Relaxed structures: Al0.875Ga0.125As0.1875P0.8125/Al0.0625Ga0.9375As0.375P0.625 on GaP(001)

Each layer is strained to the substrate's lattice, and an alloy is one quasirandom cell.

Bulk Al0.875Ga0.125As0.1875P0.8125, strained in its (001) plane (14 Al, 3 As, 2 Ga and 13 P atoms), relaxed in r2SCAN+rVV10:
32
Lattice="7.6863 0 0 0 7.6863 0 0 0 11.1149" pbc="T T T"
Al 3.885 7.681 0.649
Al 7.644 0 0.657
Al 3.853 3.849 0.693
Al 7.676 3.843 0.702
P 1.928 3.852 2.069
P 5.759 3.852 2.073
As 1.926 7.679 2.073
P 5.759 7.677 2.075
Al 5.724 1.931 3.427
Al 1.965 1.965 3.472
Al 1.923 5.723 3.51
Al 5.764 5.755 3.466
P 3.859 1.937 4.865
As 7.673 1.93 4.861
P 7.672 5.749 4.865
P 3.859 5.751 4.865
Al 3.884 0 6.219
Al 3.85 3.845 6.262
Ga 7.677 3.878 6.299
Al 7.645 7.644 6.259
P 1.93 3.85 7.651
P 5.755 3.852 7.653
As 1.931 7.681 7.653
P 5.755 7.68 7.656
Ga 5.766 1.933 9.02
Al 5.76 5.757 9.031
Al 1.92 1.963 9.063
Al 1.925 5.724 9.073
P 3.857 1.937 10.418
P 7.672 1.936 10.419
P 3.857 5.749 10.418
P 7.671 5.75 10.42

Bulk Al0.0625Ga0.9375As0.375P0.625, strained in its (001) plane (1 Al, 6 As, 15 Ga and 10 P atoms), relaxed in r2SCAN+rVV10:
32
Lattice="7.6863 0 0 0 7.6863 0 0 0 11.1727" pbc="T T T"
Ga 3.835 0.049 0.735
Ga 3.836 3.794 0.735
Al 0.005 0.002 0.787
Ga 0.005 3.841 0.778
P 1.937 0.015 2.121
P 5.746 0.015 2.122
P 1.935 3.828 2.117
P 5.749 3.829 2.118
Ga 1.971 5.763 3.448
Ga 1.925 1.924 3.495
Ga 5.76 1.924 3.514
Ga 5.712 5.763 3.468
P 0.014 1.922 4.864
P 3.829 1.923 4.867
As 0.012 5.764 4.866
P 3.828 5.763 4.867
Ga 3.8 0.002 6.225
Ga 3.799 3.841 6.226
Ga 0.045 0.05 6.273
Ga 0.045 3.793 6.273
P 1.938 0.015 7.657
As 5.751 0.016 7.657
P 1.939 3.828 7.655
As 5.75 3.827 7.656
Ga 1.973 1.923 9.048
Ga 1.924 5.763 9
Ga 5.717 1.923 9.128
Ga 5.765 5.763 9.079
As 0.019 1.917 10.495
P 3.827 1.922 10.497
As 0.02 5.77 10.496
As 3.825 5.764 10.497

A superlattice of the two layers (24 Al, 12 As, 24 Ga and 36 P atoms), relaxed in r2SCAN:
96
Lattice="7.6863 0 0 0 7.6863 0 0 0 33.4328" pbc="T T T"
Al 3.886 7.678 0.637
Al 7.641 0.039 0.681
Al 0 3.807 0.714
Al 3.844 3.853 0.669
P 1.938 3.85 2.073
P 5.749 3.848 2.06
As 1.935 7.682 2.076
P 5.749 7.683 2.081
Al 5.714 1.935 3.432
Al 1.975 1.965 3.479
Al 1.924 5.724 3.511
Al 5.763 5.752 3.462
P 3.86 1.938 4.88
As 7.672 1.931 4.858
P 3.86 5.75 4.867
P 7.67 5.749 4.865
Al 3.884 7.684 6.228
Al 3.849 3.847 6.272
Ga 7.675 3.878 6.303
Al 7.644 7.645 6.26
P 1.927 3.85 7.659
P 5.755 3.853 7.661
As 1.928 7.68 7.66
P 5.756 7.678 7.662
Ga 5.765 1.932 9.029
Al 5.761 5.758 9.042
Al 1.919 1.963 9.073
Al 1.924 5.724 9.083
P 3.856 1.937 10.429
P 7.672 1.936 10.432
P 3.857 5.748 10.429
P 7.671 5.749 10.431
Al 3.855 3.849 11.824
Al 7.673 3.844 11.832
Al 3.883 7.68 11.775
Al 7.644 7.685 11.783
P 1.927 3.854 13.196
P 5.758 3.854 13.213
As 1.925 7.677 13.199
P 5.758 7.675 13.197
Al 5.728 1.92 14.556
Al 1.959 1.966 14.594
Al 1.923 5.723 14.641
Al 5.762 5.765 14.605
P 3.855 1.928 15.979
As 7.675 1.921 15.996
P 3.854 5.759 15.996
P 7.675 5.758 15.998
Ga 3.848 0.008 17.356
Ga 3.858 3.835 17.366
Ga 7.671 3.881 17.417
Al 7.682 7.641 17.407
P 1.937 3.843 18.734
P 1.937 7.685 18.736
P 5.748 3.844 18.776
P 5.749 7.684 18.76
Ga 1.926 1.922 20.107
Ga 5.761 1.918 20.144
Ga 1.972 5.763 20.089
Ga 5.712 5.767 20.129
P 0.019 1.92 21.493
P 3.826 1.921 21.496
As 0.017 5.765 21.516
P 3.823 5.764 21.517
Ga 3.799 0.006 22.87
Ga 0.048 0.055 22.917
Ga 0.047 3.787 22.915
Ga 3.8 3.836 22.869
P 1.938 0.018 24.304
As 5.752 0.018 24.306
P 1.939 3.825 24.303
As 5.751 3.824 24.304
Ga 1.925 5.763 25.647
Ga 1.972 1.922 25.701
Ga 5.767 5.763 25.733
Ga 5.715 1.923 25.785
As 0.022 1.915 27.152
P 3.821 1.921 27.154
As 0.026 5.771 27.154
As 3.822 5.765 27.153
Al 0.01 0.004 28.623
Ga 3.829 0.05 28.571
Ga 0.016 3.84 28.609
Ga 3.827 3.794 28.565
P 5.747 0.018 29.95
P 5.75 3.827 29.929
P 1.936 0.018 29.974
P 1.936 3.826 29.971
Ga 5.759 1.935 31.338
Ga 1.973 5.765 31.306
Ga 5.715 5.754 31.279
Ga 1.925 1.923 31.367
P 3.853 1.931 32.729
P 7.674 1.932 32.724
P 3.854 5.757 32.707
As 7.676 5.758 32.705
